Relaxed point defects in BeB5Ta3 (P-62m)

Each is one defect in a periodic cell, named by the atoms that it adds and removes. Nearby atoms may have rearranged, and its site needn't be the most stable one. Unless it was free, the lattice is the bulk crystal's, which may come from another functional.

One interstitial H atom (B30Be6HTa18), relaxed in r2SCAN with the lattice free:
55
Lattice="-2.7314 -4.7309 -13.0591 0 0 -19.5887 5.4627 0 26.1182" pbc="T T T"
Be -2.729 -4.73 -30.984
Be -2.729 -4.73 -27.756
Ta -1.812 -3.141 -26.118
Be -2.729 -4.73 -24.485
Ta -1.813 -3.142 -22.852
Be -2.729 -4.73 -21.219
B -0.853 -4.73 -21.219
B -0.942 -1.635 -21.235
Ta -1.812 -3.141 -19.589
Be -2.729 -4.73 -17.955
B -0.853 -4.73 -17.956
B 0.002 -3.159 -17.953
B -0.943 -1.635 -17.943
Ta -1.811 -3.139 -16.323
Be -2.729 -4.73 -14.721
B -0.841 -4.73 -14.706
B 0.007 -3.151 -14.695
B -0.934 -1.62 -14.697
H -2.729 -4.73 -13.06
Ta 0.898 -4.73 -13.059
Ta -1.792 -3.107 -13.058
Ta 0.919 -1.588 -13.059
B -0.84 -4.73 -11.413
B 0.007 -3.15 -11.423
B -0.933 -1.619 -11.42
Ta 0.896 -4.73 -9.793
Ta -1.81 -3.137 -9.796
Ta 0.919 -1.587 -9.793
B -0.858 -4.73 -8.168
B -0.003 -3.15 -8.165
B 1.789 -3.094 -8.176
B -0.936 -1.624 -8.16
Ta 0.859 -4.73 -6.529
Ta 0.919 -1.588 -6.53
B -0.859 -4.73 -4.891
B -0.003 -3.15 -4.894
B 1.789 -3.094 -4.884
B -0.936 -1.624 -4.897
B 2.733 -1.57 -4.894
Ta 0.894 -4.73 -3.267
Ta 0.921 -1.59 -3.264
B 0.002 -3.158 -1.635
B 1.797 -3.109 -1.638
B 2.738 -1.578 -1.635
Ta 0.898 -4.73 0
Ta 0.939 -1.622 0.001
B 1.798 -3.11 1.639
B 2.738 -1.579 1.636
Ta 0.9 -4.73 3.266
Ta 0.922 -1.592 3.263
B 1.795 -3.105 4.899
B 2.729 -1.579 4.894
B 1.795 -3.105 8.162
B 2.728 -1.579 8.166
B 2.733 -1.571 11.424
